Relaxed crystal structures

Sc4MgSi2 (P4/mmm), relaxed in r2SCAN:
{"group": "P4/mmm", "cell": {"a": 4.577, "c": 6.775}, "sites": [["Sc", "4i", 0, 0.5, 0.2676], ["Mg", "1a", 0, 0, 0], ["Si", "1b", 0, 0, 0.5], ["Si", "1c", 0.5, 0.5, 0]]}

Sc4MgSi2 (C2/m), relaxed in r2SCAN:
{"group": "C2/m", "cell": {"a": 12.033, "b": 3.94, "c": 6.734, "beta": 111.92}, "sites": [["Sc", "4i", 0.8928, 0, 0.2563], ["Sc", "4i", 0.1824, 0, 0.2865], ["Si", "4i", 0.0836, 0.5, 0.4429], ["Mg", "2b", 0, 0.5, 0]]}

Sc4MgSi2 (Ibam), relaxed in r2SCAN:
{"group": "Ibam", "cell": {"a": 7.931, "b": 62.526, "c": 5.847}, "sites": [["Mg", "4a", 0, 0, 0.25], ["Mg", "8j", 0.6608, 0.0136, 0], ["Mg", "8j", 0.2062, 0.0328, 0], ["Sc", "8j", 0.2427, 0.0858, 0], ["Sc", "8j", 0.8749, 0.0586, 0], ["Sc", "8j", 0.8809, 0.1128, 0], ["Sc", "8g", 0.5, 0.0533, 0.25], ["Sc", "8g", 0.5, 0.1229, 0.25], ["Sc", "8j", 0.7428, 0.1955, 0], ["Sc", "8j", 0.3791, 0.169, 0], ["Sc", "8j", 0.3792, 0.2219, 0], ["Sc", "8g", 0, 0.159, 0.25], ["Sc", "8g", 0, 0.2318, 0.25], ["Si", "8j", 0.6106, 0.0874, 0], ["Si", "8j", 0.1967, 0.1291, 0], ["Si", "8j", 0.1063, 0.1954, 0], ["Si", "8j", 0.6977, 0.1526, 0], ["Si", "8j", 0.6972, 0.2385, 0]]}

Sc4MgSi2 (P4/nmm), relaxed in r2SCAN:
{"group": "P4/nmm", "origin": 2, "cell": {"a": 4.055, "c": 17.701}, "sites": [["Mg", "2a", 0.75, 0.25, 0], ["Sc", "2c", 0.25, 0.25, 0.1475], ["Si", "2c", 0.25, 0.25, 0.826], ["Sc", "4f", 0.75, 0.25, 0.2892], ["Si", "2c", 0.25, 0.25, 0.4041], ["Sc", "2c", 0.25, 0.25, 0.5621]]}

Sc2Si (P4/nmm), relaxed in r2SCAN:
{"group": "P4/nmm", "origin": 2, "cell": {"a": 4.055, "c": 7.406}, "sites": [["Sc", "2a", 0.75, 0.25, 0], ["Sc", "2c", 0.25, 0.25, 0.6462], ["Si", "2c", 0.25, 0.25, 0.2699]]}

Sc4MgSi2 (P31m), relaxed in r2SCAN:
{"group": "P31m", "cell": {"a": 7.9, "c": 24.884}, "sites": [["Sc", "3c", 0.7448, 0, 0.2056], ["Si", "3c", 0.3853, 0, 0.1843], ["Sc", "3c", 0.2448, 0, 0.3151], ["Si", "3c", 0.606, 0, 0.3118], ["Sc", "3c", 0.757, 0, 0.4296], ["Si", "3c", 0.3936, 0, 0.4294], ["Sc", "3c", 0.2424, 0, 0.5462], ["Si", "3c", 0.6059, 0, 0.5464], ["Sc", "3c", 0.7567, 0, 0.6627], ["Si", "3c", 0.394, 0, 0.6633], ["Sc", "3c", 0.2457, 0, 0.7762], ["Si", "3c", 0.6048, 0, 0.7821], ["Sc", "2b", "1/3", "2/3", 0.1298], ["Sc", "2b", "1/3", "2/3", 0.2499], ["Sc", "2b", "1/3", "2/3", 0.3704], ["Sc", "2b", "1/3", "2/3", 0.4876], ["Sc", "2b", "1/3", "2/3", 0.6051], ["Sc", "2b", "1/3", "2/3", 0.7231], ["Sc", "2b", "1/3", "2/3", 0.8454], ["Sc", "3c", 0.7701, 0, 0.884], ["Mg", "3c", 0.404, 0, 0.9281], ["Mg", "1a", 0, 0, 0.989], ["Mg", "2b", "1/3", "2/3", -0.0058], ["Mg", "3c", 0.3426, 0, 0.0564], ["Sc", "1a", 0, 0, 0.1161]]}

Sc4MgSi2 (Pbcm), relaxed in r2SCAN:
{"group": "Pbcm", "cell": {"a": 25.339, "b": 7.967, "c": 5.755}, "sites": [["Sc", "4d", 0.1347, 0.4927, 0.25], ["Sc", "4d", 0.0696, 0.1291, 0.25], ["Sc", "4d", 0.2006, 0.127, 0.25], ["Sc", "4c", 0.955, 0.25, 0], ["Sc", "4c", 0.7755, 0.25, 0], ["Sc", "4d", 0.406, 0.95, 0.25], ["Sc", "4d", 0.3374, 0.6233, 0.25], ["Sc", "4c", 0.313, 0.25, 0], ["Si", "4d", 0.1347, 0.8569, 0.25], ["Si", "4d", 0.0286, 0.4468, 0.25], ["Si", "4d", 0.2407, 0.4462, 0.25], ["Si", "4d", 0.3002, 0.9438, 0.25], ["Mg", "4d", 0.4216, 0.3333, 0.25], ["Mg", "4d", 0.4797, 0.6385, 0.25]]}

Sc4MgSi2 (Cmcm), relaxed in r2SCAN:
{"group": "Cmcm", "cell": {"a": 64.982, "b": 7.895, "c": 5.808}, "sites": [["Mg", "4c", 0, 0.9326, 0.25], ["Mg", "8g", 0.0224, 0.6081, 0.25], ["Mg", "8g", 0.0354, 0.2074, 0.25], ["Sc", "8g", 0.0917, 0.24, 0.25], ["Sc", "8g", 0.0647, 0.8753, 0.25], ["Sc", "8g", 0.1178, 0.8812, 0.25], ["Sc", "8e", 0.5611, 0, 0], ["Sc", "8e", 0.6274, 0, 0], ["Sc", "8g", 0.1975, 0.742, 0.25], ["Sc", "8g", 0.1719, 0.3789, 0.25], ["Sc", "8g", 0.2229, 0.3789, 0.25], ["Sc", "8e", 0.1623, 0, 0], ["Sc", "8e", 0.2324, 0, 0], ["Si", "8g", 0.0933, 0.6125, 0.25], ["Si", "8g", 0.1334, 0.1967, 0.25], ["Si", "8g", 0.1974, 0.106, 0.25], ["Si", "8g", 0.1561, 0.6976, 0.25], ["Si", "8g", 0.2389, 0.6971, 0.25]]}

Sc5Si2 (C2/m), relaxed in r2SCAN:
{"group": "C2/m", "cell": {"a": 12.146, "b": 3.988, "c": 6.943, "beta": 115.75}, "sites": [["Sc", "4i", 0.8805, 0, 0.2447], ["Sc", "4i", 0.1787, 0, 0.2971], ["Si", "4i", 0.0765, 0.5, 0.4367], ["Sc", "2b", 0, 0.5, 0]]}

Sc4MgSi2 (P-1), relaxed in r2SCAN:
{"group": "P-1", "cell": {"a": 7.866, "b": 7.868, "c": 16.422, "alpha": 83.17, "beta": 78.85, "gamma": 60.26}, "sites": [["Sc", "2i", 0.0298, 0.1502, 0.3672], ["Sc", "2i", 0.0909, 0.6885, 0.445], ["Sc", "2i", 0.0971, 0.1467, 0.1829], ["Sc", "2i", 0.1592, 0.4837, 0.2633], ["Sc", "2i", 0.1681, 0.1731, 0], ["Sc", "2i", 0.2251, 0.7369, 0.0866], ["Sc", "2i", 0.2318, 0.1712, 0.8168], ["Sc", "2i", 0.2909, 0.5054, 0.9094], ["Sc", "2i", 0.3051, 0.1957, 0.6291], ["Sc", "2i", 0.353, 0.763, 0.7358], ["Sc", "2i", 0.3988, 0.7306, 0.2631], ["Sc", "2i", 0.4662, 0.251, 0.0898], ["Mg", "2i", 0.2919, 0.9027, 0.5026], ["Mg", "2i", 0.3321, 0.2487, 0.4266], ["Mg", "2i", 0.4305, 0.5173, 0.585], ["Si", "2i", 0.0037, 0.1214, 0.7154], ["Si", "2i", 0.0696, 0.4941, 0.0947], ["Si", "2i", 0.1386, 0.8995, 0.9127], ["Si", "2i", 0.2014, 0.5152, 0.7337], ["Si", "2i", 0.4, 0.0836, 0.2725], ["Si", "2i", 0.4657, 0.8887, 0.0921]]}
